Relaxed surfaces of Sm2Ta3O8S2 (Pnnm)

Miller indices refer to the conventional cell with roughly a = 9.8 Å, b = 11.5 Å, c = 7.6 Å. A slab's termination, or an adsorbate's site, needn't be the most stable one. Unless it was free, the lattice is the bulk crystal's, which may come from another functional.

A (011) slab (64 O, 16 S, 16 Sm and 24 Ta atoms), relaxed in r2SCAN:
120
Lattice="9.813 0 0 0 13.804 0 0 0 28.6594" pbc="T T F"
O 8.108 2.562 7.724
O 6.612 9.464 7.724
O 6.999 6.484 8.196
O 7.721 13.386 8.196
O 0.52 0.948 8.946
Ta 8.383 1.144 8.87
O 4.387 7.85 8.946
Ta 6.336 8.046 8.87
S 4.633 4.059 9.019
Sm 7.413 4.339 8.97
S 0.274 10.961 9.019
Sm 7.306 11.241 8.97
O 2.928 1.498 9.597
O 1.979 8.4 9.597
O 6.728 1.963 9.895
O 7.992 8.865 9.895
Ta 4.802 1.773 10.095
S 9.747 6.212 10.126
Ta 0.104 8.675 10.095
S 4.972 13.114 10.126
Ta 1.255 2.459 10.172
O 9.218 2.961 10.172
Sm 2.948 6.093 10.223
Ta 3.652 9.361 10.172
O 5.502 9.863 10.172
Sm 1.958 12.995 10.223
O 8.493 0.381 10.834
O 6.226 7.283 10.834
O 2.088 3.987 10.87
O 2.819 10.889 10.87
O 7.03 4.476 11.305
O 7.689 11.378 11.305
O 1.232 1.369 11.629
O 3.675 8.271 11.629
Sm 7.813 2.342 12.122
O 4.335 5.63 12.113
Ta 6.251 5.928 12.127
Sm 6.907 9.244 12.122
O 0.572 12.532 12.113
Ta 8.469 12.83 12.127
S 4.693 2.292 12.359
S 0.213 9.194 12.359
O 1.991 6.472 12.498
Ta 0.016 6.749 12.542
O 2.915 13.374 12.498
Ta 4.89 13.651 12.542
O 6.817 0.067 12.819
O 7.902 6.969 12.819
Ta 1.317 0.503 13.411
Sm 2.65 4.122 13.367
S 9.646 4.286 13.429
Ta 3.59 7.406 13.411
Sm 2.256 11.024 13.367
S 5.073 11.188 13.429
O 9.23 0.734 13.476
O 5.49 7.636 13.476
O 6.391 5.199 13.981
O 8.329 12.101 13.981
O 2.132 1.921 14.244
O 2.774 8.823 14.244
O 7.039 2.389 14.416
O 7.681 9.291 14.416
O 3.422 6.013 14.678
O 1.484 12.915 14.678
S 4.74 0.024 15.23
O 4.323 3.576 15.183
Ta 6.223 3.806 15.249
S 0.167 6.926 15.23
O 0.583 10.478 15.183
Ta 8.496 10.708 15.249
Sm 7.557 0.188 15.292
Sm 7.163 7.09 15.292
O 1.911 4.243 15.841
O 2.996 11.145 15.841
Ta 9.797 4.463 16.117
Ta 4.923 11.365 16.117
O 7.822 4.74 16.162
O 6.898 11.642 16.162
S 9.6 2.018 16.3
S 5.12 8.92 16.3
Sm 2.906 1.968 16.538
Ta 3.562 5.284 16.532
O 5.478 5.582 16.547
Sm 2 8.87 16.538
Ta 1.344 12.186 16.532
O 9.241 12.484 16.547
O 6.138 2.941 17.03
O 8.581 9.843 17.03
O 2.783 6.736 17.355
O 2.124 13.638 17.355
O 6.994 0.322 17.79
O 3.587 3.929 17.825
O 7.725 7.224 17.79
O 1.32 10.831 17.825
Sm 6.865 5.119 18.436
Sm 7.855 12.021 18.436
O 4.312 1.349 18.487
Ta 6.161 1.851 18.487
S 0.066 5 18.534
O 0.595 8.251 18.487
Ta 8.558 8.753 18.487
S 4.841 11.902 18.534
Ta 9.709 2.537 18.565
Ta 5.011 9.439 18.565
O 1.821 2.346 18.764
O 3.085 9.248 18.764
O 7.834 2.812 19.062
O 6.885 9.714 19.062
S 9.539 0.251 19.64
S 5.18 7.153 19.64
O 5.426 3.362 19.714
Sm 2.4 6.873 19.689
O 9.294 10.264 19.714
Sm 2.507 13.775 19.689
Ta 3.477 3.166 19.79
Ta 1.43 10.068 19.79
O 2.814 4.728 20.464
O 2.092 11.63 20.464
O 3.201 1.748 20.935
O 1.705 8.65 20.935

A (110) slab (64 O, 16 S, 16 Sm and 24 Ta atoms), relaxed in r2SCAN with the first 50 atoms held:
120
Lattice="7.5222 0 0 0 15.1744 0 0 0 30.2815" pbc="T T F"
Ta 1.882 1.814 12.196
Ta 5.641 1.814 12.196
O 3.761 1.381 12.367
O 0 1.511 12.478
O 1.841 10.094 12.627
O 5.681 10.094 12.627
O 0 8.149 13.061
O 3.761 8.238 13.208
Sm 3.761 14.321 13.281
O 1.92 3.229 13.478
O 5.602 3.229 13.478
Ta 1.88 7.91 13.46
Ta 5.643 7.91 13.46
Sm 0 14.378 13.492
O 1.886 12.903 13.768
O 5.636 12.903 13.768
O 1.886 6.134 13.925
O 5.636 6.134 13.925
O 1.92 0.634 14.215
O 5.602 0.634 14.215
Sm 0 4.659 14.202
Ta 1.88 11.127 14.233
Ta 5.643 11.127 14.233
Sm 3.761 4.717 14.412
O 3.761 10.8 14.485
O 0 10.889 14.632
O 1.841 8.943 15.067
O 5.681 8.943 15.067
O 0 2.352 15.215
O 3.761 2.483 15.326
Ta 1.882 2.05 15.497
Ta 5.641 2.05 15.497
O 1.769 4.085 15.909
O 5.753 4.085 15.909
O 1.992 11.201 16.309
O 5.53 11.201 16.309
S 3.761 13.973 16.263
S 0 13.799 16.421
S 0 6.622 16.542
Sm 3.761 9.423 16.596
S 3.761 6.438 16.687
Sm 0 9.621 16.687
O 1.875 1.3 17.172
O 5.647 1.3 17.172
Ta 1.605 5.105 17.589
Ta 5.917 5.105 17.589
Ta 2.156 12.692 17.589
Ta 5.366 12.692 17.589
O 1.875 8.909 18.006
O 5.647 8.909 18.006
O 0 10.789 7.421
O 3.761 10.901 7.449
Ta 1.868 11.062 8.046
Ta 5.654 11.062 8.046
O 1.76 12.806 8.457
O 5.762 12.806 8.457
S 3.761 7.701 8.718
O 2.019 4.757 8.903
O 5.503 4.757 8.903
S 0 7.425 8.923
S 0 0.454 9.041
S 3.761 0.255 9.201
Sm 3.761 3.254 9.401
Sm 0 3.653 9.378
O 1.865 10.232 9.636
O 5.657 10.232 9.636
Ta 2.173 6.363 9.995
Ta 5.349 6.363 9.995
Ta 1.602 14.102 10.05
Ta 5.92 14.102 10.05
O 1.826 2.633 10.559
O 5.696 2.633 10.559
S 3.761 12.678 10.946
Sm 0 9.346 10.994
Sm 3.761 9.579 11.106
S 0 12.527 11.068
S 0 5.335 11.369
O 1.998 7.863 11.366
O 5.524 7.863 11.366
S 3.761 5.173 11.46
O 1.766 14.964 11.788
O 5.756 14.964 11.788
Sm 0 0.601 18.476
Sm 3.761 0.818 18.487
S 3.761 3.834 18.55
S 0 3.559 18.665
S 0 11.715 18.673
S 3.761 11.371 18.806
O 2.088 14.16 18.942
O 5.434 14.16 18.942
O 1.536 6.259 19.112
O 5.986 6.259 19.112
O 3.761 7.713 19.701
Ta 1.909 8.22 19.846
Ta 5.613 8.22 19.846
O 2.022 1.308 20.103
O 5.501 1.308 20.103
O 0 8.597 20.083
O 0 14.572 20.475
Sm 0 5.558 20.846
Sm 3.761 5.595 20.783
O 2.158 9.813 20.966
O 5.364 9.813 20.966
O 3.761 13.858 20.997
Sm 0 10.736 21.126
Ta 1.837 14.22 21.053
Ta 5.685 14.22 21.053
O 1.932 4.047 21.445
O 5.59 4.047 21.445
O 1.841 6.951 21.396
O 5.681 6.951 21.396
Sm 3.761 11.364 21.419
Ta 1.907 2.196 21.741
Ta 5.615 2.196 21.741
O 1.582 12.483 21.697
O 5.94 12.483 21.697
O 0 2.248 22.206
O 3.761 2.21 22.359
O 1.846 0.216 22.468
O 5.676 0.216 22.468

A (120) slab (96 O, 24 S, 24 Sm and 36 Ta atoms), relaxed in r2SCAN with the first 93 atoms held:
180
Lattice="7.5222 0 0 0 22.7849 0 0 0 31.7073" pbc="T T F"
Sm 3.761 16.782 11.953
Sm 0 5.77 12.178
Sm 3.761 5.987 12.199
Ta 2.156 2.573 12.334
Ta 5.366 2.573 12.334
Sm 3.761 21.944 12.47
Sm 0 22.161 12.491
Sm 3.761 11.149 12.715
Sm 0 11.272 12.895
O 1.992 4.401 13.054
O 5.53 4.401 13.054
O 1.92 12.861 13.108
O 5.602 12.861 13.108
S 0 19.281 13.34
O 1.841 6.942 13.485
O 5.681 6.942 13.485
O 0 14.812 13.489
S 3.761 19.154 13.537
O 1.886 9.97 13.641
O 5.636 9.97 13.641
O 3.761 14.972 13.551
O 1.769 16.677 13.575
O 5.753 16.677 13.575
S 0 1.91 13.801
Ta 1.882 14.619 13.854
Ta 5.641 14.619 13.854
S 3.761 1.799 14.007
O 1.875 21.922 13.97
O 5.647 21.922 13.97
O 0 5.247 14.534
O 3.761 5.379 14.644
Ta 1.88 8.445 14.663
Ta 5.643 8.445 14.663
Ta 1.605 18.192 14.827
Ta 5.917 18.192 14.827
Ta 1.88 5.153 14.99
Ta 5.643 5.153 14.99
O 3.761 8.219 15.009
O 0 8.351 15.119
S 3.761 11.8 15.646
O 1.875 14.462 15.683
O 5.647 14.462 15.683
Ta 1.882 21.764 15.799
Ta 5.641 21.764 15.799
S 0 11.688 15.852
O 1.886 3.628 16.013
O 5.636 3.628 16.013
S 3.761 17.229 16.116
O 1.769 19.706 16.078
O 5.753 19.706 16.078
O 3.761 21.411 16.102
O 1.841 6.656 16.168
O 5.681 6.656 16.168
O 0 21.571 16.165
S 0 17.102 16.314
O 1.92 0.738 16.545
O 5.602 0.738 16.545
O 1.992 9.197 16.599
O 5.53 9.197 16.599
Sm 0 2.326 16.758
Sm 3.761 2.449 16.938
Sm 0 14.222 17.163
Sm 3.761 14.439 17.184
Ta 2.156 11.025 17.319
Ta 5.366 11.025 17.319
Sm 3.761 7.612 17.455
Sm 0 7.829 17.476
Sm 3.761 19.602 17.7
Sm 0 19.725 17.88
O 1.992 12.854 18.039
O 5.53 12.854 18.039
O 1.92 21.313 18.093
O 5.602 21.313 18.093
S 0 4.949 18.324
O 0 0.48 18.473
O 3.761 0.64 18.536
S 3.761 4.822 18.522
O 1.841 15.395 18.47
O 5.681 15.395 18.47
O 1.769 2.345 18.56
O 5.753 2.345 18.56
O 1.886 18.422 18.625
O 5.636 18.422 18.625
Ta 1.882 0.287 18.839
Ta 5.641 0.287 18.839
S 0 10.363 18.786
O 1.875 7.589 18.955
O 5.647 7.589 18.955
S 3.761 10.251 18.992
O 0 13.7 19.519
O 3.761 13.832 19.629
Ta 1.88 16.898 19.648
Ta 5.643 16.898 19.648
O 1.958 4.27 7.897
O 5.565 4.27 7.897
Sm 3.761 3.007 8.043
Sm 0 3.233 8.304
O 1.86 1.427 8.426
O 5.662 1.427 8.426
O 3.761 6.041 8.488
S 3.761 10.441 8.465
S 0 10.608 8.47
O 0 5.674 8.596
O 1.818 21.19 8.63
O 5.704 21.19 8.63
O 1.728 7.947 8.724
O 5.794 7.947 8.724
Ta 1.891 6.12 8.896
Ta 5.631 6.12 8.896
O 1.841 13.725 9.027
O 5.681 13.725 9.027
O 0 19.314 9.499
O 3.761 19.382 9.484
Ta 1.874 22.758 9.594
Ta 5.648 22.758 9.594
Ta 1.827 9.714 9.726
Ta 5.695 9.714 9.726
Ta 1.877 19.576 9.963
Ta 5.646 19.576 9.963
O 3.761 22.599 10.016
O 0 22.703 10.159
S 3.761 3.354 10.696
O 1.899 5.897 10.714
O 5.623 5.897 10.714
Ta 1.878 13.336 10.707
Ta 5.645 13.336 10.707
O 1.896 17.929 10.888
O 5.626 17.929 10.888
S 0 3.196 10.969
O 1.879 11.14 11.014
O 5.644 11.14 11.014
O 3.761 12.943 11.115
S 3.761 8.65 11.213
O 0 12.959 11.187
S 0 8.676 11.266
O 1.876 20.911 11.257
O 5.646 20.911 11.257
O 1.993 0.76 11.588
O 5.529 0.76 11.588
O 1.892 15.125 11.559
O 5.63 15.125 11.559
Sm 0 16.666 11.82
Ta 1.583 3.831 19.908
Ta 5.939 3.831 19.908
Ta 1.876 13.583 20.014
Ta 5.646 13.583 20.014
O 3.761 16.669 20.005
O 0 16.777 20.065
O 1.834 0.045 20.664
O 5.688 0.045 20.664
S 3.761 20.162 20.652
Ta 1.895 7.341 20.767
Ta 5.627 7.341 20.767
S 0 20.051 20.812
O 1.638 5.492 20.979
O 5.884 5.492 20.979
S 3.761 2.768 21.14
O 0 7.785 21.147
O 1.872 12.1 21.132
O 5.651 12.1 21.132
O 3.761 7.272 21.18
O 1.852 15.089 21.247
O 5.67 15.089 21.247
S 0 2.622 21.32
Sm 0 10.215 21.405
Sm 3.761 10.593 21.649
O 1.974 17.642 21.615
O 5.548 17.642 21.615
O 2.018 9.201 21.684
O 5.504 9.201 21.684
Sm 3.761 22.742 21.93
Sm 0 22.38 22.083
Sm 3.761 16.304 22.306
Sm 0 16.591 22.355
Ta 2.186 19.592 22.438
Ta 5.337 19.592 22.438
O 2.009 21.427 22.948
O 5.513 21.427 22.948
S 0 18.857 23.8
S 3.761 18.587 24.042

A (121) slab (96 O, 24 S, 24 Sm and 36 Ta atoms), relaxed in r2SCAN:
180
Lattice="12.3644 0 0 -3.2118 16.6292 0 0 0 28.7567" pbc="T T F"
O 0.955 13.959 7.67
O 0.012 2.441 8.149
O 3.633 11.806 8.054
O -1.241 16.587 8.1
O 7.433 7.946 8.286
O 2.675 2.966 8.406
Ta 2.308 13.082 8.566
Sm 6.005 6.264 8.825
Sm -1.021 14.447 8.809
S 5.508 0.507 8.925
Ta 1.639 1.559 8.929
O 5.249 3.905 8.86
S 4.015 8.601 8.888
O -0.616 5.61 9.049
O 8.836 10.396 9.119
S 6.02 13.17 9.309
Ta -0.442 3.799 9.37
Ta 4.748 10.898 9.425
O 1.199 11.908 9.4
S 8.031 4.678 9.463
Ta 6.401 2.655 9.651
Ta 8.003 8.879 9.744
O -1.433 12.279 9.828
O 2.908 14.126 9.949
O 8.115 1.638 9.963
O 9.112 14.534 10.009
Sm -0.43 7.649 10.088
O 1.078 9.477 10.147
O 6.406 10.224 10.196
O 6.883 16.624 10.176
Sm 3.313 4.022 10.348
Sm 4.615 15.77 10.251
O 0.464 0.757 10.396
O 10.484 3.235 10.373
Sm 8.369 12.165 10.434
O 0.965 3.458 10.493
O 9.474 7.787 10.462
O 2.872 1.607 10.619
Ta -0.12 11.174 10.58
O 4.794 5.797 10.669
O 6.721 7.668 10.882
Ta 2.82 8.981 10.966
Ta 8.453 15.983 10.982
O -1.256 9.718 11.114
Ta 4.539 0.713 11.168
S 1.806 6.564 11.174
S -0.026 15.107 11.174
Ta 9.477 1.843 11.359
S 3.618 11.25 11.444
S 5.576 2.798 11.845
Sm 9.25 5.49 11.828
O 8.411 9.894 11.845
O 2.789 16.201 11.89
Ta 5.614 6.692 12.07
O 4.346 8.315 12.146
O 0.501 11.936 12.106
O -1.129 7.226 12.245
O 8.405 0.473 12.269
O 11.042 1.196 12.328
O 6.764 12.254 12.308
Sm 2.18 13.731 12.257
O 4.585 14.434 12.265
Sm 1.1 1.848 12.443
O 8.772 3.225 12.386
Ta 9.922 8.918 12.445
O 7.317 15.094 12.357
O 2.687 3.633 12.703
O 7.06 5.57 12.723
Sm 6.147 10.023 12.675
O -2.7 16.044 12.731
S -2.409 12.781 12.965
Ta 6.172 13.779 13.142
S -0.527 4.287 13.165
O 8.844 7.509 13.168
S 1.398 8.964 13.306
O 4.35 5.907 13.398
Ta 0.287 6.569 13.504
Ta -1.324 14.904 13.546
Ta 3.996 16.303 13.542
S 3.348 0.51 13.591
O 6.23 7.845 13.826
O -1.789 9.731 13.967
O 0.321 13.94 14.042
Sm 7.307 3.418 14.187
Ta 3.312 4.507 14.18
O 2.732 14.993 14.225
O 9.064 5.267 14.349
O 4.415 10.147 14.329
O 2.28 12.324 14.262
O 6.585 1.162 14.428
O 1.936 6.042 14.408
Sm -0.02 11.399 14.374
Sm 7.808 16.539 14.383
O 5.056 12.945 14.532
O 5.508 15.614 14.495
Ta 7.688 6.802 14.576
Sm 3.693 7.891 14.57
O 7.467 13.998 14.715
O 0.425 1.578 14.789
O 4.77 3.464 14.931
S 7.652 10.799 15.165
Ta 3.792 11.635 15.215
Ta 9.112 13.034 15.211
Ta 10.713 4.74 15.252
O 6.65 5.402 15.359
S 9.601 2.345 15.451
O 2.155 3.8 15.589
S -0.837 7.022 15.592
Ta 1.616 14.159 15.614
S -2.167 15.157 15.791
O 3.94 5.739 16.033
O -1.877 11.894 16.025
Sm 4.853 1.286 16.082
O 8.313 7.676 16.054
Ta 1.078 2.391 16.312
Sm 9.9 9.461 16.313
O 2.228 8.084 16.371
O -0.042 10.113 16.429
O 0.471 12.844 16.4
O 1.024 15.684 16.449
O -0.235 4.083 16.512
O 2.594 10.836 16.488
O 3.203 13.505 16.491
Sm 5.608 14.207 16.5
O 6.653 2.994 16.611
Ta 5.386 4.617 16.687
O 7.287 16.002 16.651
O 2.589 1.415 16.912
Sm 1.75 5.819 16.929
S 5.424 8.511 16.912
O 4.999 11.738 16.867
S 7.382 0.059 17.313
Ta 1.523 9.466 17.398
O -0.109 1.591 17.642
S 9.194 4.745 17.583
Ta 6.461 10.596 17.589
S 7.814 12.831 17.583
Ta 8.179 2.328 17.791
Ta -0.665 11.955 17.775
O 4.279 3.641 17.875
O 6.206 5.512 18.088
O 8.128 9.702 18.137
Ta 11.119 0.135 18.177
O 1.526 3.522 18.295
O 10.035 7.851 18.263
Sm -0.581 15.773 18.323
Sm 7.687 7.287 18.409
O 0.515 8.074 18.384
O -1.828 10.552 18.361
Sm 3.173 12.168 18.506
O 4.594 1.085 18.56
O 9.922 1.832 18.61
O 0.905 11.314 18.581
Sm 11.43 3.66 18.668
O -1.324 13.404 18.748
O 2.885 9.671 18.793
O 4.88 13.812 18.808
O 9.221 15.66 18.929
Ta 2.997 2.43 19.013
Ta 4.598 8.654 19.106
Ta 6.252 0.411 19.332
S 2.968 6.631 19.294
Ta -0.923 7.51 19.386
S 1.768 14.769 19.448
O 6.589 16.03 19.357
O 2.164 0.913 19.638
O -0.749 5.699 19.707
Ta 9.361 9.75 19.828
S 5.492 10.802 19.832
S 6.985 2.708 19.869
Sm 4.995 5.045 19.932
O 5.751 7.404 19.897
Sm 8.809 13.491 19.948
Ta 5.48 14.856 20.191
O 8.324 8.343 20.351
O 3.567 3.363 20.471
O -1.377 8.868 20.607
O 9.029 11.351 20.657
O 4.155 16.132 20.703
O 6.833 13.979 21.087

A (011) slab with F added as an adsorbate (1 F, 64 O, 16 S, 16 Sm and 24 Ta atoms, net moment 1 μB), relaxed in r2SCAN with the first 60 atoms held:
121
Lattice="9.813 0 0 0 13.804 0 0 0 28.6594" pbc="T T F"
O 8.108 2.562 6.474
O 6.612 9.464 6.474
O 6.999 6.484 6.946
O 7.721 13.386 6.946
Ta 8.383 1.144 7.62
Ta 6.336 8.046 7.62
O 0.52 0.948 7.696
Sm 7.413 4.339 7.72
O 4.387 7.85 7.696
Sm 7.306 11.241 7.72
S 4.633 4.059 7.769
S 0.274 10.961 7.769
O 2.928 1.498 8.347
O 1.979 8.4 8.347
O 6.728 1.963 8.645
O 7.992 8.865 8.645
Ta 4.802 1.773 8.845
Ta 0.104 8.675 8.845
Ta 1.255 2.459 8.922
O 9.218 2.961 8.922
S 9.747 6.212 8.876
Ta 3.652 9.361 8.922
O 5.502 9.863 8.922
S 4.972 13.114 8.876
Sm 2.948 6.093 8.973
Sm 1.958 12.995 8.973
O 8.493 0.381 9.584
O 2.088 3.987 9.62
O 6.226 7.283 9.584
O 2.819 10.889 9.62
O 7.03 4.476 10.055
O 7.689 11.378 10.055
O 1.232 1.369 10.379
O 3.675 8.271 10.379
Sm 7.813 2.342 10.872
O 4.335 5.63 10.863
Ta 6.251 5.928 10.877
Sm 6.907 9.244 10.872
O 0.572 12.532 10.863
Ta 8.469 12.83 10.877
S 4.693 2.292 11.109
S 0.213 9.194 11.109
O 1.991 6.472 11.248
O 2.915 13.374 11.248
Ta 0.016 6.749 11.292
Ta 4.89 13.651 11.292
O 6.817 0.067 11.569
O 7.902 6.969 11.569
Sm 2.65 4.122 12.117
Sm 2.256 11.024 12.117
Ta 1.317 0.503 12.161
O 9.23 0.734 12.226
S 9.646 4.286 12.179
Ta 3.59 7.406 12.161
O 5.49 7.636 12.226
S 5.073 11.188 12.179
O 6.391 5.199 12.731
O 8.329 12.101 12.731
O 2.132 1.921 12.994
O 2.774 8.823 12.994
O 7.047 2.397 13.168
O 7.682 9.296 13.158
O 3.422 6.013 13.418
O 1.478 12.921 13.43
O 4.325 3.581 13.941
O 0.58 10.491 13.93
S 4.724 0.021 13.952
Sm 7.538 0.214 14.031
S 0.176 6.976 13.962
Sm 7.123 7.086 14.035
Ta 8.49 10.712 14.003
Ta 6.227 3.778 14.072
O 1.908 4.285 14.553
O 2.987 11.15 14.58
Ta 0.004 4.622 14.781
Ta 4.914 11.371 14.839
O 7.863 4.813 14.866
O 6.894 11.636 14.922
S 5.11 8.926 15.042
S 9.636 2.082 15.069
Sm 2.938 1.989 15.277
Ta 3.578 5.32 15.274
O 5.483 5.616 15.294
Sm 2.015 8.91 15.301
Ta 1.333 12.205 15.285
O 9.237 12.495 15.323
O 6.233 3.012 15.839
O 8.592 9.815 15.757
O 2.781 6.765 16.094
O 2.121 13.657 16.102
O 7.037 0.391 16.345
O 3.556 3.963 16.553
O 7.743 7.229 16.581
O 1.328 10.843 16.569
O 4.329 1.403 17.146
S 0.091 4.934 17.239
Sm 6.876 5.043 17.174
O 0.596 8.269 17.249
Ta 8.557 8.775 17.245
S 4.811 11.927 17.244
Sm 7.76 12.093 17.191
Ta 5.013 9.454 17.305
Ta 6.198 1.732 17.392
Ta 9.721 2.395 17.36
O 1.838 2.367 17.525
O 3.086 9.276 17.51
O 7.897 2.821 17.81
O 6.881 9.786 17.777
S 9.619 0.258 18.423
O 5.44 3.445 18.4
Sm 2.429 6.928 18.442
S 5.189 7.196 18.38
Sm 2.646 13.801 18.417
Ta 3.511 3.232 18.512
Ta 1.426 10.111 18.538
O 9.294 10.307 18.456
F 6.373 0.629 18.941
O 2.835 4.781 19.204
O 2.108 11.675 19.189
O 3.265 1.797 19.645
O 1.715 8.697 19.687
